Relaxed point defects in BaMg2Sb2 (P-3m1)

Each is one defect in a periodic cell, named by the atoms that it adds and removes. Nearby atoms may have rearranged, and its site needn't be the most stable one. Unless it was free, the lattice is the bulk crystal's, which may come from another functional.

Ba in place of one Sb atom (Ba11Mg20Sb19, charge +5), relaxed in r2SCAN:
50
Lattice="7.1881 -4.1501 8.1887 9.5842 0 -8.1887 4.7921 8.3001 8.1887" pbc="T T T"
Mg 11.871 -1.442 -3.08
Sb 11.919 1.379 -2.378
Mg 9.494 2.684 -2.273
Sb 7.142 1.282 -2.248
Ba 14.168 -0.001 -0.332
Ba 4.78 -0.121 -0.106
Ba 9.564 -0.178 -0.007
Ba 12.064 4.115 0.018
Sb 9.574 2.696 2.039
Sb 7.24 -1.425 2.124
Sb 12.063 -1.376 2.149
Sb 4.713 2.755 2.131
Sb 11.986 6.858 2.124
Sb 14.511 2.687 2.196
Ba 16.834 0.296 2.935
Mg 9.6 -2.829 3.047
Mg 7.183 1.312 2.974
Mg 11.966 1.379 3.016
Mg 9.547 5.444 2.995
Mg 14.242 5.482 3.017
Mg 13.906 -3.121 3.22
Mg 2.984 0.9 3.159
Mg 16.82 3.911 3.809
Mg 7.189 -1.476 5.001
Mg 9.54 2.714 4.962
Mg 4.848 2.778 5.036
Mg 7.243 6.867 5.035
Mg 11.932 -1.392 5.07
Mg 14.283 2.593 5.094
Mg 19.296 2.589 5.13
Mg 11.995 6.74 5.056
Sb 9.562 -2.83 5.94
Sb 7.155 1.267 5.896
Sb 11.935 1.345 5.88
Sb 9.598 5.44 5.876
Sb 14.408 5.354 5.88
Sb 19.073 5.398 5.851
Sb 16.774 1.376 6.031
Sb 4.863 5.453 5.96
Ba 9.739 0.004 7.878
Ba 7.26 4.017 8.028
Ba 4.803 8.124 8.023
Ba 11.971 4.086 8.136
Ba 14.285 0.015 8.215
Ba 16.751 4.099 8.184
Sb 9.521 2.698 10.415
Sb 14.365 2.734 10.357
Sb 7.198 6.653 10.365
Mg 9.776 5.496 11.167
Mg 12.001 1.383 11.271

Ba in place of one Sb atom (Ba11Mg20Sb19, charge -1), loosely relaxed in r2SCAN:
50
Lattice="7.1881 -4.1501 8.1887 9.5842 0 -8.1887 4.7921 8.3001 8.1887" pbc="T T T"
Mg 9.502 2.797 -3.511
Mg 11.972 -1.365 -3.064
Sb 11.832 1.442 -2.366
Sb 7.172 1.411 -2.256
Sb 14.422 -2.736 -2.087
Ba 4.727 0.05 0.045
Ba 9.531 0.056 -0.018
Ba 13.942 0.227 0.002
Ba 7.273 4.142 -0.003
Ba 11.917 4.146 0.016
Ba 14.389 7.907 0.135
Sb 7.177 -1.339 2.206
Sb 11.869 -1.368 2.269
Sb 9.602 2.744 2.28
Sb 4.93 2.767 2.268
Sb 14.361 2.817 2.259
Sb 11.924 6.838 2.292
Mg 2.298 1.438 2.83
Mg 14.409 -2.731 2.92
Mg 16.842 1.318 2.935
Mg 9.535 -2.75 3.132
Mg 7.25 1.376 3.142
Mg 11.993 1.396 3.125
Mg 9.569 5.497 3.162
Mg 14.36 5.521 3.161
Mg 7.171 -1.381 5.031
Mg 11.958 -1.396 5.137
Mg 4.762 2.684 5.112
Mg 14.457 2.803 5.124
Mg 9.596 2.76 5.179
Mg 19.188 2.76 5.169
Mg 7.182 6.911 5.175
Mg 11.952 6.942 5.157
Sb 16.787 1.356 5.931
Sb 12.058 1.421 5.992
Sb 4.816 5.43 6.008
Sb 9.504 -2.745 6.067
Sb 7.183 1.31 6.091
Sb 9.567 5.526 6.064
Sb 14.382 5.554 6.05
Ba 12.015 4.175 8.242
Ba 16.831 4.156 8.244
Ba 9.957 0.171 8.316
Ba 7.22 4.038 8.291
Ba 7.147 -1.342 8.521
Sb 9.701 2.827 10.505
Sb 14.408 2.786 10.457
Sb 7.232 6.803 10.474
Mg 12.06 1.375 11.33
Mg 9.626 5.538 11.347

Ba in place of one Sb atom (Ba11Mg20Sb19, charge -3), loosely relaxed in r2SCAN:
50
Lattice="7.1881 -4.1501 8.1887 9.5842 0 -8.1887 4.7921 8.3001 8.1887" pbc="T T T"
Mg 9.715 2.672 -3.262
Mg 11.98 -1.443 -2.94
Sb 14.373 -2.833 -2.237
Sb 7.226 1.405 -2.198
Sb 12.112 1.274 -1.852
Ba 14.238 8.102 -0.14
Ba 4.748 0.017 0.023
Ba 11.962 4.166 0.038
Ba 9.556 -0.005 0.056
Ba 14.641 -0.109 0.178
Sb 11.931 -1.366 2.241
Sb 4.594 2.777 2.22
Sb 9.506 2.8 2.196
Sb 14.322 2.854 2.211
Sb 7.124 -1.36 2.259
Sb 11.917 6.924 2.261
Mg 14.566 -2.601 2.976
Mg 7.096 1.411 3.032
Mg 11.968 1.409 2.972
Mg 9.549 -2.727 3.092
Mg 16.545 1.208 3.077
Mg 9.558 5.551 3.064
Mg 14.311 5.582 3.098
Mg 2.596 1.16 3.581
Mg 12.041 -1.394 5.075
Mg 19.083 2.703 5.092
Mg 9.581 2.836 5.059
Mg 14.462 2.846 5.08
Mg 7.162 6.948 5.112
Mg 11.931 6.998 5.116
Mg 7.155 -1.371 5.191
Mg 4.761 2.762 5.195
Sb 12.091 1.48 5.834
Sb 7.182 1.432 5.898
Sb 4.778 5.498 5.945
Sb 9.594 -2.75 6.009
Sb 16.752 1.337 6.019
Sb 9.559 5.568 5.976
Sb 14.346 5.557 6.01
Ba 9.792 0.323 7.796
Ba 14.356 0.014 8.162
Ba 7.171 4.121 8.235
Ba 11.925 4.184 8.209
Ba 16.786 4.18 8.231
Ba 7.975 -1.592 9.59
Sb 9.494 2.681 10.422
Sb 14.315 2.793 10.417
Sb 7.13 6.959 10.454
Mg 9.548 5.49 11.249
Mg 11.92 1.374 11.255

Ba in place of one Sb atom (Ba11Mg20Sb19, charge +2, atomic moments summing to 0.3 μB), loosely relaxed in r2SCAN:
50
Lattice="7.1881 -4.1501 8.1887 9.5842 0 -8.1887 4.7921 8.3001 8.1887" pbc="T T T"
Mg 9.431 2.866 -3.441
Mg 11.96 -1.373 -3.093
Sb 11.748 1.487 -2.435
Sb 7.167 1.413 -2.187
Sb 14.426 -2.724 -2.055
Ba 13.751 0.327 -0.192
Ba 4.798 -0.02 0.04
Ba 9.483 0.03 0.001
Ba 7.282 4.167 0.02
Ba 11.895 4.173 -0.003
Ba 16.585 -1.296 0.557
Sb 7.212 -1.397 2.249
Sb 4.882 2.736 2.234
Sb 14.382 2.775 2.2
Sb 12.037 6.917 2.245
Sb 11.965 -1.363 2.254
Sb 9.593 2.76 2.28
Mg 2.372 1.382 2.892
Mg 11.999 1.412 3.119
Mg 9.604 5.536 3.148
Mg 14.411 5.524 3.14
Mg 9.58 -2.777 3.152
Mg 14.217 -2.844 3.202
Mg 7.233 1.345 3.155
Mg 16.778 1.503 3.158
Mg 7.2 -1.41 5.078
Mg 4.757 2.675 5.072
Mg 14.438 2.83 5.11
Mg 7.216 6.888 5.149
Mg 11.968 -1.359 5.151
Mg 9.591 2.771 5.165
Mg 19.206 2.751 5.165
Mg 11.997 6.909 5.153
Sb 12.083 1.449 5.959
Sb 16.781 1.406 5.986
Sb 4.81 5.386 5.968
Sb 9.599 5.525 6.034
Sb 14.4 5.552 6.026
Sb 9.535 -2.749 6.111
Sb 7.166 1.28 6.134
Ba 4.9 7.815 8.131
Ba 10.056 0.161 8.151
Ba 7.248 4.075 8.231
Ba 12.035 4.186 8.227
Ba 16.792 4.151 8.236
Sb 7.251 6.841 10.436
Sb 9.642 2.732 10.464
Sb 14.41 2.778 10.459
Mg 12.055 1.346 11.304
Mg 9.628 5.51 11.349

Ba in place of one Sb atom (Ba11Mg20Sb19, charge +4, atomic moments summing to 0.2 μB), relaxed in r2SCAN:
50
Lattice="7.1881 -4.1501 8.1887 9.5842 0 -8.1887 4.7921 8.3001 8.1887" pbc="T T T"
Mg 11.916 -1.421 -3.107
Mg 9.518 2.653 -2.373
Sb 7.158 1.27 -2.256
Sb 11.945 1.353 -2.328
Ba 14.218 -0.061 -0.282
Ba 4.781 -0.115 -0.078
Ba 9.588 -0.165 -0.001
Ba 12.043 4.114 0.014
Sb 7.256 -1.429 2.127
Sb 9.57 2.694 2.082
Sb 11.97 6.856 2.137
Sb 12.086 -1.404 2.158
Sb 4.691 2.721 2.153
Sb 14.485 2.708 2.198
Ba 16.823 0.322 2.863
Mg 9.622 -2.845 3.046
Mg 7.173 1.308 2.998
Mg 11.966 1.351 3.025
Mg 9.55 5.444 3.011
Mg 14.246 5.499 3.001
Mg 14.213 -2.99 3.119
Mg 2.596 1.09 3.066
Mg 16.808 3.901 3.829
Mg 7.202 -1.484 5.01
Mg 4.823 2.735 5.037
Mg 9.549 2.703 4.99
Mg 7.227 6.849 5.041
Mg 11.985 6.768 5.042
Mg 11.964 -1.44 5.05
Mg 14.272 2.594 5.103
Mg 19.293 2.587 5.129
Sb 19.077 5.386 5.848
Sb 9.579 -2.853 5.926
Sb 7.158 1.264 5.911
Sb 11.937 1.31 5.897
Sb 9.599 5.442 5.894
Sb 14.423 5.368 5.872
Sb 16.767 1.363 6.024
Sb 4.849 5.445 5.965
Ba 9.711 -0.055 7.908
Ba 7.242 4.035 8.036
Ba 11.977 4.078 8.13
Ba 4.801 8.197 8.085
Ba 14.292 -0.022 8.213
Ba 16.754 4.084 8.193
Sb 9.531 2.73 10.405
Sb 14.358 2.712 10.355
Sb 7.195 6.692 10.367
Mg 9.763 5.523 11.168
Mg 11.989 1.349 11.266

Mg in place of one Sb atom (Ba10Mg21Sb19, charge +1), loosely relaxed in r2SCAN:
50
Lattice="7.1881 -4.1501 8.1887 9.5842 0 -8.1887 4.7921 8.3001 8.1887" pbc="T T T"
Mg 11.956 -1.42 -3.118
Mg 9.365 2.951 -2.977
Sb 11.847 1.442 -2.419
Sb 14.372 -2.771 -2.201
Sb 7.123 1.391 -2.128
Ba 14.269 0.058 -0.116
Ba 4.774 -0.048 -0.009
Ba 9.574 0.018 0.003
Ba 7.19 4.176 0.048
Ba 11.973 4.162 0.009
Sb 7.198 -1.418 2.2
Sb 11.99 -1.333 2.216
Sb 4.876 2.754 2.166
Sb 9.607 2.782 2.207
Sb 14.367 2.765 2.219
Sb 12.059 6.987 2.241
Mg 16.972 -1.508 2.283
Mg 2.681 1.159 2.927
Mg 9.593 -2.781 3.074
Mg 7.228 1.346 3.068
Mg 11.984 1.411 3.1
Mg 14.385 5.522 3.115
Mg 9.605 5.551 3.088
Mg 14.199 -2.774 3.246
Mg 16.672 1.461 3.27
Mg 4.784 2.755 5.045
Mg 7.191 -1.413 5.099
Mg 11.938 -1.358 5.126
Mg 19.172 2.747 5.131
Mg 9.571 2.765 5.094
Mg 14.337 2.806 5.144
Mg 7.201 6.89 5.084
Mg 11.988 6.905 5.14
Sb 9.585 -2.799 5.941
Sb 7.169 1.345 5.972
Sb 11.974 1.392 5.98
Sb 4.79 5.484 5.967
Sb 9.584 5.515 5.976
Sb 14.366 5.539 6.014
Sb 16.738 1.484 6.113
Ba 9.666 -0.043 8.103
Ba 4.864 8.214 8.103
Ba 7.205 4.063 8.174
Ba 11.967 4.125 8.212
Ba 16.807 4.207 8.245
Sb 9.557 2.63 10.422
Sb 14.396 2.77 10.398
Sb 7.23 6.76 10.371
Mg 12.002 1.353 11.269
Mg 9.613 5.44 11.28

Mg in place of one Sb atom (Ba10Mg21Sb19, charge +3), relaxed in r2SCAN:
50
Lattice="7.1881 -4.1501 8.1887 9.5842 0 -8.1887 4.7921 8.3001 8.1887" pbc="T T T"
Mg 11.952 -1.474 -3.103
Mg 9.539 2.758 -2.597
Sb 11.95 1.378 -2.296
Sb 14.376 -2.774 -2.221
Sb 7.164 1.364 -2.242
Ba 14.302 0.033 -0.134
Ba 9.555 -0.074 0.032
Ba 4.785 -0.03 -0.037
Ba 12.017 4.184 0.004
Sb 9.578 2.776 2.141
Sb 7.199 -1.384 2.193
Sb 12.003 -1.359 2.179
Sb 14.354 2.745 2.16
Sb 4.787 2.804 2.171
Sb 12.039 6.889 2.184
Mg 16.84 -1.334 2.559
Mg 9.578 -2.775 3.082
Mg 2.82 1.121 3.143
Mg 7.203 1.365 3.053
Mg 11.948 1.396 3.067
Mg 9.576 5.528 3.066
Mg 14.397 5.511 3.092
Mg 14.009 -3.001 3.181
Mg 16.782 1.903 3.171
Mg 7.194 -1.387 5.079
Mg 11.943 -1.331 5.094
Mg 4.835 2.82 5.077
Mg 9.561 2.79 5.051
Mg 14.307 2.764 5.09
Mg 19.244 2.773 5.092
Mg 12.008 6.832 5.101
Mg 7.227 6.928 5.075
Sb 11.961 1.406 5.943
Sb 16.77 1.378 5.913
Sb 9.593 5.53 5.946
Sb 9.588 -2.76 5.977
Sb 7.172 1.372 5.954
Sb 4.815 5.535 5.962
Sb 14.386 5.494 5.972
Ba 9.663 0.06 8.044
Ba 7.226 4.126 8.115
Ba 4.816 8.222 8.072
Ba 14.329 0.061 8.216
Ba 16.782 4.146 8.175
Ba 11.991 4.171 8.167
Sb 9.63 2.761 10.359
Sb 14.394 2.786 10.379
Sb 7.187 6.866 10.352
Mg 12.021 1.409 11.27
Mg 9.622 5.54 11.261

Mg in place of one Sb atom (Ba10Mg21Sb19, charge +5), loosely relaxed in r2SCAN:
50
Lattice="7.1881 -4.1501 8.1887 9.5842 0 -8.1887 4.7921 8.3001 8.1887" pbc="T T T"
Mg 9.551 -0.121 -3.885
Mg 12.11 -1.57 -3.089
Mg 9.538 3.003 -2.836
Sb 7.286 1.391 -2.376
Sb 11.81 1.386 -2.418
Sb 14.455 -2.757 -2.196
Ba 14.251 0.082 -0.191
Ba 4.802 0.025 -0.08
Ba 11.988 4.226 -0.03
Ba 9.513 0.031 0.086
Sb 11.943 -1.279 2.124
Sb 14.352 2.715 2.118
Sb 4.835 2.871 2.11
Sb 9.595 2.852 2.136
Sb 7.166 -1.314 2.167
Sb 12.141 6.992 2.222
Mg 9.545 -2.714 3.045
Mg 7.211 1.435 3.029
Mg 14.403 5.367 3.007
Mg 13.799 -2.974 3.142
Mg 3.032 1.113 3.128
Mg 11.921 1.456 3.065
Mg 9.528 5.566 3.077
Mg 16.803 2.054 3.203
Mg 7.221 -1.315 5.044
Mg 11.911 -1.245 5.043
Mg 9.542 2.807 5.04
Mg 4.878 2.895 5.008
Mg 7.198 6.993 5.043
Mg 14.276 2.788 5.053
Mg 19.276 2.811 5.074
Mg 11.823 6.758 5.121
Sb 7.149 1.411 5.94
Sb 11.957 1.457 5.945
Sb 16.771 1.529 5.931
Sb 4.81 5.561 5.948
Sb 14.368 5.63 5.9
Sb 9.604 -2.696 5.952
Sb 9.51 5.538 5.962
Ba 9.641 0.112 8.077
Ba 7.207 4.141 8.101
Ba 14.367 0.122 8.186
Ba 11.972 4.219 8.185
Ba 16.779 4.218 8.174
Sb 9.634 2.826 10.349
Sb 14.406 2.848 10.351
Sb 7.126 6.92 10.391
Mg 12.03 1.472 11.246
Mg 9.66 5.57 11.255
Ba 12.047 4.107 16.225

Mg in place of one Sb atom (Ba10Mg21Sb19, charge -1, atomic moments summing to 0.5 μB), loosely relaxed in r2SCAN:
50
Lattice="7.1881 -4.1501 8.1887 9.5842 0 -8.1887 4.7921 8.3001 8.1887" pbc="T T T"
Mg 11.985 -1.38 -3.109
Mg 9.53 2.814 -3.147
Sb 11.952 1.396 -2.274
Sb 14.375 -2.77 -2.214
Sb 7.163 1.393 -2.177
Ba 4.759 0.004 0.014
Ba 9.591 0.018 -0.014
Ba 14.37 0.016 -0.002
Ba 7.2 4.15 0
Ba 11.985 4.157 -0.01
Mg 16.835 -1.41 2.078
Sb 7.191 -1.385 2.205
Sb 11.949 -1.356 2.214
Sb 4.892 2.766 2.195
Sb 9.619 2.773 2.207
Sb 14.361 2.809 2.219
Sb 11.994 6.928 2.231
Mg 2.435 1.344 2.932
Mg 9.58 -2.759 3.073
Mg 14.341 -2.723 3.1
Mg 7.237 1.38 3.077
Mg 11.998 1.395 3.086
Mg 16.731 1.392 3.098
Mg 9.603 5.535 3.081
Mg 14.378 5.54 3.096
Mg 7.186 -1.387 5.12
Mg 11.963 -1.386 5.106
Mg 4.788 2.743 5.069
Mg 9.588 2.764 5.102
Mg 14.378 2.786 5.114
Mg 19.172 2.76 5.108
Mg 7.19 6.911 5.091
Mg 11.979 6.934 5.116
Sb 9.576 -2.782 5.948
Sb 7.194 1.377 5.97
Sb 11.985 1.387 5.978
Sb 16.764 1.414 6.016
Sb 4.798 5.51 5.971
Sb 9.58 5.53 5.983
Sb 14.375 5.545 5.996
Ba 9.612 -0.028 8.207
Ba 7.196 4.101 8.197
Ba 11.976 4.144 8.198
Ba 16.812 4.18 8.212
Ba 4.823 8.287 8.202
Sb 9.613 2.733 10.409
Sb 14.4 2.773 10.387
Sb 7.221 6.816 10.396
Mg 12.009 1.365 11.266
Mg 9.604 5.488 11.273

Mg in place of one Sb atom (Ba10Mg21Sb19, charge -3), loosely relaxed in r2SCAN:
50
Lattice="7.1881 -4.1501 8.1887 9.5842 0 -8.1887 4.7921 8.3001 8.1887" pbc="T T T"
Ba 9.575 0.014 -8.108
Mg 9.601 2.722 -3.27
Mg 11.986 -1.382 -3.074
Sb 14.36 -2.793 -2.214
Sb 11.982 1.349 -2.184
Sb 7.174 1.378 -2.174
Ba 4.737 0.021 0.046
Ba 9.594 0.013 0.002
Ba 7.207 4.121 -0.013
Ba 11.961 4.13 -0.006
Ba 14.394 -0.014 0.069
Mg 16.803 -1.392 1.97
Sb 7.166 -1.371 2.242
Sb 11.922 -1.38 2.239
Sb 4.887 2.764 2.223
Sb 9.612 2.75 2.225
Sb 14.349 2.815 2.235
Sb 11.938 6.869 2.242
Mg 14.464 -2.726 3
Mg 16.802 1.292 2.98
Mg 2.331 1.403 2.999
Mg 9.561 -2.748 3.096
Mg 7.23 1.387 3.094
Mg 11.998 1.376 3.086
Mg 9.582 5.503 3.082
Mg 14.352 5.53 3.102
Mg 11.974 -1.427 5.117
Mg 4.771 2.719 5.104
Mg 19.139 2.744 5.108
Mg 9.586 2.751 5.117
Mg 14.399 2.758 5.11
Mg 7.166 6.913 5.115
Mg 11.957 6.948 5.119
Mg 7.169 -1.386 5.185
Sb 9.564 -2.788 5.974
Sb 7.199 1.389 5.972
Sb 11.984 1.372 5.983
Sb 16.748 1.356 5.992
Sb 4.785 5.502 5.99
Sb 9.565 5.523 5.996
Sb 14.364 5.532 6.008
Ba 7.178 4.086 8.236
Ba 11.977 4.146 8.21
Ba 16.824 4.153 8.211
Ba 9.578 -0.014 8.274
Sb 9.658 2.79 10.423
Sb 14.394 2.771 10.401
Sb 7.198 6.826 10.43
Mg 12.006 1.36 11.282
Mg 9.593 5.504 11.292

Mg in place of one Sb atom (Ba10Mg21Sb19, charge +2, atomic moments summing to 0.2 μB), loosely relaxed in r2SCAN:
50
Lattice="7.1881 -4.1501 8.1887 9.5842 0 -8.1887 4.7921 8.3001 8.1887" pbc="T T T"
Mg 11.943 -1.457 -3.097
Mg 9.473 2.881 -2.873
Sb 11.903 1.404 -2.329
Sb 14.368 -2.773 -2.213
Sb 7.157 1.381 -2.188
Ba 14.299 0.033 -0.107
Ba 4.787 -0.042 -0.029
Ba 9.552 -0.019 0.015
Ba 11.987 4.164 0.012
Sb 7.195 -1.402 2.198
Sb 11.998 -1.35 2.202
Sb 14.374 2.737 2.206
Sb 4.814 2.778 2.172
Sb 9.584 2.775 2.194
Sb 12.041 6.924 2.218
Mg 16.913 -1.468 2.332
Mg 9.584 -2.784 3.078
Mg 2.783 1.12 3.098
Mg 7.207 1.349 3.07
Mg 11.968 1.401 3.093
Mg 9.582 5.536 3.085
Mg 14.385 5.505 3.113
Mg 14.092 -2.916 3.216
Mg 16.741 1.608 3.25
Mg 7.188 -1.402 5.09
Mg 11.947 -1.348 5.113
Mg 4.811 2.789 5.076
Mg 9.565 2.776 5.084
Mg 14.328 2.779 5.13
Mg 19.194 2.758 5.123
Mg 7.208 6.903 5.083
Mg 11.992 6.867 5.129
Sb 9.585 -2.78 5.958
Sb 7.168 1.358 5.968
Sb 11.966 1.395 5.97
Sb 4.796 5.505 5.972
Sb 9.582 5.519 5.97
Sb 14.365 5.515 6.002
Sb 16.754 1.449 6.065
Ba 9.65 0.016 8.075
Ba 4.823 8.218 8.085
Ba 14.364 0.034 8.213
Ba 7.208 4.092 8.157
Ba 11.968 4.143 8.198
Ba 16.786 4.177 8.217
Sb 9.574 2.691 10.404
Sb 14.385 2.769 10.392
Sb 7.194 6.827 10.365
Mg 11.997 1.383 11.277
Mg 9.611 5.492 11.273

Mg in place of one Sb atom (Ba10Mg21Sb19, charge +4, atomic moments summing to 0.2 μB), relaxed in r2SCAN:
50
Lattice="7.1881 -4.1501 8.1887 9.5842 0 -8.1887 4.7921 8.3001 8.1887" pbc="T T T"
Mg 9.569 -0.069 -3.998
Mg 12.127 -1.496 -3.074
Mg 9.558 2.955 -3.09
Sb 7.276 1.387 -2.333
Sb 11.857 1.381 -2.338
Sb 14.449 -2.762 -2.196
Ba 14.298 0.057 -0.134
Ba 4.785 0.04 -0.031
Ba 11.954 4.203 -0.032
Ba 9.544 0.051 0.066
Sb 11.974 -1.305 2.142
Sb 14.35 2.719 2.121
Sb 4.805 2.86 2.137
Sb 7.185 -1.329 2.178
Sb 9.583 2.843 2.165
Sb 12.108 6.983 2.227
Mg 7.194 1.426 3.048
Mg 14.399 5.381 2.995
Mg 14.071 -2.818 3.083
Mg 9.57 -2.733 3.058
Mg 2.737 1.311 3.082
Mg 11.927 1.438 3.062
Mg 9.539 5.566 3.086
Mg 16.794 1.876 3.151
Mg 11.948 -1.296 5.05
Mg 14.296 2.803 5.046
Mg 4.837 2.851 5.032
Mg 7.226 -1.325 5.06
Mg 9.553 2.803 5.057
Mg 19.239 2.805 5.07
Mg 11.819 6.822 5.122
Mg 7.186 6.977 5.056
Sb 11.969 1.44 5.945
Sb 16.76 1.479 5.91
Sb 14.374 5.656 5.889
Sb 9.607 -2.713 5.962
Sb 7.156 1.412 5.955
Sb 9.519 5.543 5.979
Sb 4.789 5.559 5.953
Ba 9.646 0.091 8.083
Ba 7.186 4.158 8.128
Ba 14.38 0.086 8.18
Ba 11.988 4.208 8.176
Ba 16.772 4.201 8.182
Sb 9.615 2.826 10.347
Sb 14.4 2.828 10.356
Sb 7.128 6.967 10.413
Mg 12.013 1.46 11.244
Mg 9.646 5.576 11.265
Ba 12.036 4.129 16.268

Mg in place of one Sb atom (Ba10Mg21Sb19, charge -2, atomic moments summing to 0.2 μB), loosely relaxed in r2SCAN:
50
Lattice="7.1881 -4.1501 8.1887 9.5842 0 -8.1887 4.7921 8.3001 8.1887" pbc="T T T"
Ba 9.579 -0.001 -8.124
Mg 9.526 2.797 -3.181
Mg 11.976 -1.383 -3.093
Sb 11.941 1.38 -2.261
Sb 14.367 -2.774 -2.208
Sb 7.162 1.374 -2.185
Ba 4.742 0.013 0.034
Ba 9.591 0.005 -0.003
Ba 7.208 4.135 0.007
Ba 11.98 4.129 0.006
Ba 14.396 -0.02 0.077
Mg 16.806 -1.408 2.067
Sb 7.174 -1.374 2.218
Sb 11.913 -1.377 2.228
Sb 9.617 2.741 2.223
Sb 4.898 2.766 2.214
Sb 14.357 2.799 2.237
Sb 11.942 6.863 2.236
Mg 2.4 1.37 2.934
Mg 14.405 -2.745 3.002
Mg 16.804 1.339 3.035
Mg 9.558 -2.757 3.089
Mg 7.237 1.377 3.091
Mg 11.997 1.372 3.096
Mg 9.585 5.498 3.087
Mg 14.354 5.522 3.101
Mg 7.175 -1.391 5.14
Mg 11.966 -1.418 5.107
Mg 4.773 2.727 5.091
Mg 9.588 2.746 5.119
Mg 14.391 2.764 5.115
Mg 19.159 2.757 5.113
Mg 7.176 6.906 5.114
Mg 11.961 6.93 5.114
Sb 9.562 -2.788 5.97
Sb 7.19 1.371 5.982
Sb 11.984 1.366 5.995
Sb 16.757 1.39 6.021
Sb 4.789 5.501 5.992
Sb 9.567 5.517 5.998
Sb 14.366 5.531 6.004
Ba 7.185 4.085 8.234
Ba 11.977 4.144 8.211
Ba 16.821 4.167 8.221
Ba 9.586 -0.026 8.262
Sb 9.652 2.786 10.426
Sb 14.395 2.767 10.405
Sb 7.201 6.813 10.413
Mg 12.008 1.367 11.282
Mg 9.601 5.509 11.285

One interstitial Mg atom (Ba19Mg39Sb38, charge +2), relaxed in r2SCAN:
96
Lattice="11.9802 -4.1501 -8.1887 -2.396 12.4502 -8.1887 14.3763 0 8.1887" pbc="T T T"
Sb 11.896 6.962 -14.099
Mg 9.577 5.367 -13.343
Mg 9.584 8.3 -12.285
Mg 9.587 2.744 -11.29
Mg 16.8 6.927 -11.269
Mg 7.043 6.828 -11.214
Mg 12.13 6.833 -11.211
Sb 9.588 5.622 -10.458
Sb 7.268 9.636 -10.465
Sb 11.979 1.392 -10.392
Sb 14.442 5.499 -10.368
Sb 2.415 9.686 -10.397
Ba 9.571 0.004 -8.204
Ba 14.387 0.013 -8.21
Ba 7.177 4.135 -8.165
Ba 11.992 4.145 -8.172
Ba 16.801 4.125 -8.174
Ba 4.771 8.299 -8.169
Ba 14.387 8.3 -8.17
Ba 19.156 8.3 -8.207
Ba 9.584 8.303 -8.117
Sb 16.831 -1.347 -6.011
Sb 4.783 2.775 -5.978
Sb 9.587 2.754 -5.983
Sb 14.367 2.75 -5.988
Sb 19.183 2.777 -5.971
Sb 2.383 6.929 -5.973
Sb 7.18 6.913 -5.975
Sb 11.982 6.914 -5.983
Sb 16.784 6.911 -5.978
Sb 4.772 11.063 -5.978
Sb 9.572 11.07 -5.974
Sb 11.975 -1.473 -5.919
Sb 21.633 6.96 -5.914
Mg 9.432 -2.685 -5.164
Mg 14.521 -2.68 -5.162
Mg 7.176 1.407 -5.106
Mg 11.978 1.404 -5.086
Mg 16.773 1.41 -5.107
Mg 21.548 1.368 -5.093
Mg 4.783 5.534 -5.097
Mg 9.586 5.531 -5.101
Mg 14.375 5.524 -5.106
Mg 19.146 5.518 -5.074
Mg 2.41 9.669 -5.074
Mg 7.179 9.679 -5.095
Mg 11.975 9.682 -5.104
Mg 16.744 9.673 -5.106
Mg 7.172 -1.37 -3.113
Mg 16.794 -1.37 -3.113
Mg 21.566 -1.376 -3.082
Mg 19.168 2.739 -3.081
Mg 4.802 2.766 -3.087
Mg 9.57 2.784 -3.088
Mg 14.394 2.781 -3.095
Mg 2.408 6.892 -3.08
Mg 7.194 6.916 -3.079
Mg 11.989 6.914 -3.09
Mg 16.752 6.924 -3.085
Mg 9.59 11.067 -3.082
Mg 14.384 11.069 -3.091
Mg 11.983 -1.219 -3.032
Sb 14.305 -2.811 -2.273
Sb 19.157 -2.761 -2.208
Sb 2.405 1.385 -2.213
Sb 7.203 1.37 -2.214
Sb 11.984 1.443 -2.192
Sb 16.76 1.37 -2.216
Sb 21.573 1.396 -2.201
Sb 4.802 5.528 -2.207
Sb 9.597 5.541 -2.216
Sb 14.377 5.531 -2.212
Sb 19.111 5.494 -2.177
Sb 7.199 9.685 -2.205
Sb 11.992 9.679 -2.211
Ba 4.813 -0.001 -0.017
Ba 9.569 0.014 0.015
Ba 14.377 0.011 0.022
Ba 19.139 0.024 -0.012
Ba 11.98 4.149 0.001
Ba 16.735 4.134 0.031
Ba 7.225 4.165 -0.03
Ba 9.583 8.288 -0.02
Ba 14.392 8.283 -0.013
Sb 16.76 -1.383 2.208
Sb 21.498 -1.35 2.18
Sb 9.579 2.767 2.211
Sb 14.362 2.757 2.219
Sb 11.979 6.857 2.192
Mg 7.208 1.374 3.087
Mg 11.97 1.385 3.091
Mg 16.767 1.385 3.081
Mg 14.391 5.514 3.089
Mg 14.375 2.766 5.104
Sb 11.978 1.385 5.984
Ba 14.375 -0.004 8.118
